Relaxed structures: Fd-3m SrPd2(111) on I-42d CuAlS2(103)

4 cells of SrPd2(111) on 2 of CuAlS2(103), with [10-1] along [010]; the film is strained by −1.1% and −4.7% in the plane and +2.9% along its normal. The learned potential PET-MAD placed the film on the substrate, for up to three pairs of terminations. DFT then relaxed up to 6 Å on each side of the interface, with the rest of the substrate held and the rest of the film rigid, and the same atoms of each slab alone.

The strained slab of Fd-3m SrPd2(111) alone (48 Pd and 24 Sr atoms), relaxed in r2SCAN+rVV10:
72
Lattice="5.2772 0 0 0 18.9675 0 0 0 26.88" pbc="T T F"
Pd 1.669 1.297 6.881
Pd 4.306 6.038 6.881
Pd 1.667 10.78 6.881
Pd 4.306 15.522 6.881
Sr 1.667 4.422 7.102
Sr 4.305 9.163 7.102
Sr 1.667 13.906 7.102
Sr 4.308 18.648 7.101
Pd 0.341 2.097 9.075
Pd 2.994 2.098 9.077
Pd 4.306 4.455 9.062
Pd 0.355 6.839 9.076
Pd 2.98 6.839 9.076
Pd 1.667 9.197 9.062
Pd 0.341 11.581 9.076
Pd 2.994 11.581 9.076
Pd 4.306 13.939 9.062
Pd 0.355 16.323 9.076
Pd 2.98 16.323 9.076
Pd 1.668 18.681 9.062
Sr 1.668 4.473 10.698
Sr 4.306 9.216 10.697
Sr 1.668 13.957 10.697
Sr 4.306 18.699 10.697
Pd 4.307 2.91 11.375
Pd 1.668 7.652 11.375
Pd 4.306 12.394 11.375
Pd 1.668 17.136 11.375
Sr 1.668 1.337 11.936
Sr 4.306 6.079 11.936
Sr 1.668 10.821 11.936
Sr 4.306 15.563 11.936
Pd 4.304 1.347 13.671
Pd 0.35 3.714 13.671
Pd 2.988 3.72 13.669
Pd 1.666 6.088 13.671
Pd 0.35 8.462 13.669
Pd 2.988 8.456 13.671
Pd 4.304 10.83 13.671
Pd 0.35 13.198 13.671
Pd 2.988 13.204 13.669
Pd 1.666 15.572 13.671
Pd 0.35 17.946 13.669
Pd 2.988 17.94 13.671
Sr 1.667 1.349 15.362
Sr 4.306 6.091 15.362
Sr 1.667 10.833 15.362
Sr 4.306 15.575 15.362
Pd 1.67 4.529 15.974
Pd 4.309 9.271 15.974
Pd 1.67 14.013 15.974
Pd 4.309 18.755 15.974
Sr 4.306 2.961 16.57
Sr 1.668 7.702 16.57
Sr 4.306 12.444 16.57
Sr 1.668 17.186 16.57
Pd 0.361 0.589 18.29
Pd 2.985 0.596 18.286
Pd 1.667 2.948 18.277
Pd 0.347 5.338 18.286
Pd 3 5.331 18.29
Pd 4.306 7.69 18.277
Pd 0.361 10.073 18.29
Pd 2.985 10.08 18.286
Pd 1.667 12.432 18.277
Pd 0.347 14.822 18.286
Pd 3 14.815 18.29
Pd 4.306 17.174 18.277
Sr 4.31 2.951 19.973
Sr 1.671 7.693 19.973
Sr 4.31 12.435 19.973
Sr 1.671 17.177 19.973

The interface (28 Al, 28 Cu, 48 Pd, 56 S and 24 Sr atoms), relaxed in r2SCAN+rVV10:
184
Lattice="5.2772 0 0 0 18.9675 0 0 0 48" pbc="T T F"
S 3.904 5.279 6.795
S 1.265 14.763 6.795
S 4.018 1.617 7.589
S 1.38 11.1 7.589
Al 4.805 3.716 7.85
Al 2.167 13.2 7.85
S 1.372 7.512 8.595
S 4.01 16.996 8.595
Al 4.896 0.013 8.802
Cu 2.916 5.527 8.757
Al 2.257 9.496 8.802
Cu 0.278 15.011 8.757
S 1.291 3.83 9.269
S 3.929 13.313 9.269
Cu 2.837 2.025 9.516
Cu 0.198 11.508 9.516
S 1.447 0.225 10.028
S 4.085 9.709 10.028
Al 0.01 7.776 10.334
Al 2.649 17.259 10.334
S 3.965 6.006 10.749
S 1.326 15.49 10.749
Al 0.04 4.224 11.094
Al 2.678 13.708 11.094
S 3.973 2.439 11.477
S 1.334 11.923 11.477
Cu 5.262 0.552 11.759
Cu 2.624 10.035 11.759
S 1.278 8.23 12.187
S 3.917 17.714 12.187
Cu 2.639 6.428 12.554
Cu 0 15.911 12.554
S 1.319 4.578 12.898
S 3.958 14.062 12.898
Al 2.639 2.787 13.281
Al 0 12.271 13.281
S 1.354 0.967 13.644
S 3.993 10.45 13.644
Al 0 8.63 14.007
Al 2.639 18.114 14.007
S 3.958 6.839 14.39
S 1.319 16.323 14.39
Cu 0 4.989 14.734
Cu 2.639 14.473 14.734
S 3.923 3.169 15.097
S 1.284 12.653 15.097
Cu 0 1.349 15.461
Cu 2.639 10.832 15.461
S 1.319 8.983 15.805
S 3.958 18.467 15.805
Al 2.639 7.192 16.187
Al 0 16.675 16.187
S 1.354 5.371 16.55
S 3.993 14.855 16.55
Al 2.639 3.551 16.914
Al 0 13.035 16.914
S 1.319 1.76 17.296
S 3.958 11.243 17.296
Cu 0 9.394 17.64
Cu 2.639 18.878 17.64
S 3.923 7.574 18.004
S 1.284 17.058 18.004
Cu 0 5.753 18.367
Cu 2.639 15.237 18.367
S 3.958 3.904 18.711
S 1.319 13.388 18.711
Al 0 2.113 19.094
Al 2.639 11.596 19.094
S 3.993 0.292 19.457
S 1.354 9.776 19.457
Al 2.639 7.956 19.82
Al 0 17.439 19.82
S 1.319 6.164 20.203
S 3.958 15.648 20.203
Cu 2.639 4.315 20.547
Cu 0 13.799 20.547
S 1.284 2.495 20.91
S 3.923 11.978 20.91
Cu 2.639 0.674 21.273
Cu 0 10.158 21.273
S 3.923 8.317 21.649
S 1.351 17.787 21.624
Al 5.265 6.522 22.011
Al 2.704 16.012 22.055
S 3.957 4.707 22.368
S 1.373 14.204 22.354
Al 5.268 2.901 22.697
Al 2.649 12.399 22.715
S 4.014 1.06 23.034
S 1.301 10.607 23.068
Cu 2.467 8.665 23.465
Cu 0.079 18.204 23.539
S 4.116 16.304 23.798
S 1.202 6.828 23.876
Cu 2.748 5.112 24.305
Cu 0.347 14.601 24.401
S 1.328 3.265 24.497
S 4.021 12.811 24.484
Al 2.652 1.436 24.797
Al 5.222 10.945 24.849
S 3.876 9.133 25.208
S 1.637 18.456 25.236
Cu 4.659 3.733 25.629
Al 5.263 7.343 25.822
Cu 2.241 13.088 25.87
Al 3.302 16.733 25.898
Cu 1.72 9.084 26.082
S 1.626 15.183 26.204
Cu 4.937 18.712 26.214
S 3.78 5.648 26.276
S 4.038 1.768 26.516
S 1.113 11.268 26.737
Pd 4.773 17.015 27.991
Sr 0.844 4.82 28.117
Pd 0.803 7.841 28.098
Sr 5.13 13.942 28.086
Pd 3.243 2.981 28.304
Sr 3.546 9.438 28.274
Pd 2.568 12.317 28.317
Sr 2.355 18.88 28.261
Pd 1.371 16.317 30.232
Pd 4.396 6.863 30.304
Pd 0.121 18.703 30.329
Pd 1.58 2.153 30.358
Pd 3.008 4.539 30.413
Pd 1.763 6.909 30.415
Pd 0.375 9.245 30.449
Pd 4.211 11.639 30.416
Pd 2.797 14.008 30.366
Pd 3.999 16.377 30.411
Pd 4.234 2.107 30.533
Pd 1.553 11.606 30.582
Sr 0.33 4.498 31.91
Sr 0.188 14.01 31.904
Sr 2.813 18.712 31.922
Sr 2.965 9.234 31.973
Pd 0.278 1.295 32.715
Pd 2.972 6.072 32.706
Pd 2.812 15.542 32.695
Pd 0.232 10.79 32.754
Sr 2.924 2.887 33.248
Sr 0.303 7.617 33.236
Sr 0.204 17.111 33.21
Sr 2.867 12.393 33.254
Pd 1.574 0.505 34.992
Pd 4.212 0.499 34.99
Pd 0.251 2.873 34.992
Pd 1.574 5.241 34.99
Pd 4.213 5.247 34.992
Pd 2.89 7.615 34.992
Pd 1.574 9.989 34.992
Pd 4.212 9.983 34.99
Pd 0.251 12.357 34.992
Pd 1.574 14.725 34.99
Pd 4.213 14.731 34.992
Pd 2.89 17.098 34.992
Sr 2.892 2.87 36.683
Sr 0.253 7.612 36.683
Sr 2.892 12.354 36.683
Sr 0.253 17.096 36.683
Pd 0.256 4.432 37.294
Pd 2.895 9.174 37.294
Pd 0.256 13.916 37.294
Pd 2.895 18.658 37.294
Sr 0.254 1.259 37.891
Sr 2.892 6.001 37.891
Sr 0.254 10.743 37.891
Sr 2.892 15.484 37.891
Pd 2.892 1.271 39.598
Pd 1.585 3.631 39.611
Pd 4.21 3.623 39.606
Pd 0.253 6.013 39.598
Pd 1.571 8.365 39.606
Pd 4.224 8.372 39.611
Pd 2.892 10.755 39.598
Pd 1.585 13.114 39.611
Pd 4.21 13.107 39.606
Pd 0.253 15.497 39.598
Pd 1.571 17.849 39.606
Pd 4.224 17.856 39.611
Sr 0.257 1.268 41.293
Sr 2.895 6.01 41.293
Sr 0.257 10.752 41.293
Sr 2.895 15.493 41.293

The interface (28 Al, 28 Cu, 48 Pd, 56 S and 24 Sr atoms), relaxed in r2SCAN+rVV10:
184
Lattice="5.2772 0 0 0 18.9675 0 0 0 48" pbc="T T F"
S 3.904 5.279 6.777
S 1.265 14.763 6.777
S 4.018 1.617 7.571
S 1.38 11.1 7.571
Al 4.805 3.716 7.833
Al 2.167 13.2 7.833
S 1.372 7.512 8.578
S 4.01 16.996 8.578
Cu 2.916 5.527 8.74
Cu 0.278 15.011 8.74
Al 4.896 0.013 8.785
Al 2.257 9.496 8.785
S 1.291 3.83 9.252
S 3.929 13.313 9.252
Cu 2.837 2.025 9.499
Cu 0.198 11.508 9.499
S 1.447 0.225 10.011
S 4.085 9.709 10.011
Al 0.01 7.776 10.316
Al 2.649 17.259 10.316
S 3.965 6.006 10.731
S 1.326 15.49 10.731
Al 0.04 4.224 11.077
Al 2.678 13.708 11.077
S 3.973 2.439 11.46
S 1.334 11.923 11.46
Cu 5.262 0.552 11.742
Cu 2.624 10.035 11.742
S 1.278 8.23 12.169
S 3.917 17.714 12.169
Cu 2.639 6.428 12.537
Cu 0 15.911 12.537
S 1.319 4.578 12.881
S 3.958 14.062 12.881
Al 2.639 2.787 13.263
Al 0 12.271 13.263
S 1.354 0.967 13.627
S 3.993 10.45 13.627
Al 0 8.63 13.99
Al 2.639 18.114 13.99
S 3.958 6.839 14.373
S 1.319 16.323 14.373
Cu 0 4.989 14.717
Cu 2.639 14.473 14.717
S 3.923 3.169 15.08
S 1.284 12.653 15.08
Cu 0 1.349 15.443
Cu 2.639 10.832 15.443
S 1.319 8.983 15.787
S 3.958 18.467 15.787
Al 2.639 7.192 16.17
Al 0 16.675 16.17
S 1.354 5.371 16.533
S 3.993 14.855 16.533
Al 2.639 3.551 16.897
Al 0 13.035 16.897
S 1.319 1.76 17.279
S 3.958 11.243 17.279
Cu 0 9.394 17.623
Cu 2.639 18.878 17.623
S 3.923 7.574 17.986
S 1.284 17.058 17.986
Cu 0 5.753 18.35
Cu 2.639 15.237 18.35
S 3.958 3.904 18.694
S 1.319 13.388 18.694
Al 0 2.113 19.076
Al 2.639 11.596 19.076
S 3.993 0.292 19.44
S 1.354 9.776 19.44
Al 2.639 7.956 19.803
Al 0 17.439 19.803
S 1.319 6.164 20.185
S 3.958 15.648 20.185
Cu 2.639 4.315 20.53
Cu 0 13.799 20.53
S 1.284 2.495 20.893
S 3.923 11.978 20.893
Cu 2.639 0.674 21.256
Cu 0 10.158 21.256
S 3.96 8.311 21.603
S 1.316 17.82 21.603
Al 5.273 6.498 21.978
Al 2.664 16.028 21.993
S 3.977 4.676 22.349
S 1.352 14.202 22.339
Al 5.272 2.87 22.711
Al 2.647 12.39 22.709
S 3.964 1.046 23.111
S 1.296 10.623 23.059
Cu 2.549 8.722 23.418
Cu 0.093 18.17 23.565
S 1.358 6.796 23.712
S 3.857 16.427 23.884
Cu 0.241 14.698 24.332
Cu 2.899 5.151 24.354
S 1.374 3.292 24.486
S 4.02 12.849 24.497
Al 1.745 16.668 24.746
Al 5.273 10.957 24.907
Al 2.69 1.461 24.957
S 3.979 9.127 25.166
S 1.244 18.768 25.594
Cu 4.701 3.688 25.656
Al 0.362 7.492 25.666
Cu 2.187 13.187 25.787
Cu 1.854 9.298 25.987
S 4.141 5.767 26.226
S 1.434 15.19 26.407
S 1.276 11.356 26.696
S 3.817 1.971 26.797
Sr 1.808 4.197 27.559
Cu 0.208 0.668 27.809
Sr 4.868 13.398 27.866
Sr 2.868 17.735 27.991
Sr 3.24 8.173 28.147
Pd 0.307 17.851 29.79
Pd 1.668 1.259 29.853
Pd 1.652 10.743 29.925
Pd 1.557 15.456 29.891
Pd 4.283 1.242 29.981
Pd 4.376 5.981 29.964
Pd 1.746 6.054 30.012
Pd 0.398 8.39 29.992
Pd 4.296 10.742 29.973
Pd 2.883 13.127 30
Pd 4.186 15.528 29.988
Pd 3.043 3.642 30.08
Sr 0.382 3.623 31.433
Sr 0.297 13.115 31.532
Sr 2.945 17.865 31.55
Sr 2.999 8.393 31.634
Pd 0.328 16.32 32.216
Pd 2.961 2.026 32.264
Pd 0.344 6.81 32.266
Pd 2.954 11.539 32.252
Sr 0.319 0.506 32.79
Sr 2.997 5.217 32.838
Sr 0.344 9.998 32.824
Sr 2.948 14.723 32.83
Pd 2.968 0.504 34.537
Pd 1.652 2.878 34.535
Pd 4.291 2.872 34.538
Pd 0.329 5.246 34.537
Pd 1.652 7.614 34.538
Pd 4.29 7.62 34.535
Pd 2.968 9.988 34.537
Pd 1.652 12.362 34.535
Pd 4.291 12.356 34.538
Pd 0.329 14.73 34.537
Pd 1.652 17.098 34.538
Pd 4.29 17.104 34.535
Sr 0.33 0.511 36.247
Sr 2.969 5.253 36.247
Sr 0.33 9.995 36.247
Sr 2.969 14.736 36.247
Pd 0.333 3.681 36.826
Pd 2.972 8.423 36.826
Pd 0.333 13.165 36.826
Pd 2.972 17.907 36.826
Sr 2.969 2.12 37.497
Sr 0.331 6.862 37.497
Sr 2.969 11.604 37.497
Sr 0.331 16.346 37.497
Pd 0.333 2.129 39.111
Pd 1.65 4.494 39.099
Pd 4.296 4.494 39.096
Pd 2.972 6.871 39.111
Pd 1.658 9.236 39.096
Pd 4.288 9.236 39.099
Pd 0.333 11.613 39.111
Pd 1.65 13.978 39.099
Pd 4.296 13.978 39.096
Pd 2.972 16.355 39.111
Pd 1.658 18.72 39.096
Pd 4.288 18.72 39.099
Sr 2.974 2.161 41.081
Sr 0.335 6.903 41.081
Sr 2.974 11.645 41.081
Sr 0.335 16.387 41.081
Pd 0.337 0.543 41.295
Pd 2.976 5.285 41.295
Pd 0.337 10.027 41.295
Pd 2.976 14.769 41.295

The strained slab of Fd-3m SrPd2(111) alone (48 Pd and 24 Sr atoms), relaxed in r2SCAN+rVV10:
72
Lattice="5.2772 0 0 0 18.9675 0 0 0 26.88" pbc="T T F"
Sr 0.349 3.628 6.891
Sr 2.985 8.374 6.892
Sr 0.344 13.116 6.891
Sr 2.982 17.858 6.891
Pd 1.661 1.258 8.593
Pd 4.308 1.259 8.591
Pd 2.984 3.639 8.597
Pd 1.671 6.002 8.592
Pd 4.301 5.999 8.591
Pd 0.346 8.381 8.598
Pd 1.662 10.742 8.591
Pd 4.31 10.744 8.592
Pd 2.984 13.123 8.598
Pd 1.67 15.486 8.591
Pd 4.3 15.483 8.593
Pd 0.345 17.865 8.598
Sr 0.346 3.638 10.316
Sr 2.986 8.38 10.316
Sr 0.347 13.121 10.316
Sr 2.986 17.863 10.317
Pd 2.986 2.069 10.898
Pd 0.347 6.811 10.898
Pd 2.986 11.552 10.898
Pd 0.348 16.294 10.898
Sr 0.347 0.502 11.515
Sr 2.985 5.244 11.515
Sr 0.347 9.986 11.515
Sr 2.985 14.727 11.515
Pd 2.983 0.51 13.214
Pd 1.667 2.884 13.212
Pd 4.306 2.878 13.214
Pd 0.345 5.252 13.214
Pd 1.667 7.62 13.214
Pd 4.306 7.626 13.212
Pd 2.983 9.994 13.214
Pd 1.667 12.368 13.212
Pd 4.306 12.362 13.214
Pd 0.345 14.736 13.214
Pd 1.667 17.103 13.214
Pd 4.306 17.11 13.212
Sr 0.346 0.516 14.923
Sr 2.984 5.258 14.923
Sr 0.346 10 14.923
Sr 2.984 14.742 14.923
Pd 0.348 3.687 15.502
Pd 2.987 8.429 15.502
Pd 0.348 13.171 15.502
Pd 2.987 17.913 15.502
Sr 2.985 2.126 16.174
Sr 0.346 6.868 16.174
Sr 2.985 11.61 16.174
Sr 0.346 16.352 16.174
Pd 0.349 2.135 17.788
Pd 1.665 4.5 17.776
Pd 4.312 4.5 17.772
Pd 2.987 6.877 17.788
Pd 1.673 9.242 17.772
Pd 4.304 9.242 17.776
Pd 0.349 11.618 17.788
Pd 1.665 13.983 17.776
Pd 4.312 13.983 17.772
Pd 2.987 16.36 17.788
Pd 1.673 18.725 17.772
Pd 4.304 18.725 17.776
Sr 2.989 2.167 19.757
Sr 0.351 6.909 19.757
Sr 2.989 11.651 19.757
Sr 0.351 16.392 19.757
Pd 0.353 0.549 19.971
Pd 2.991 5.291 19.971
Pd 0.353 10.033 19.971
Pd 2.991 14.774 19.971
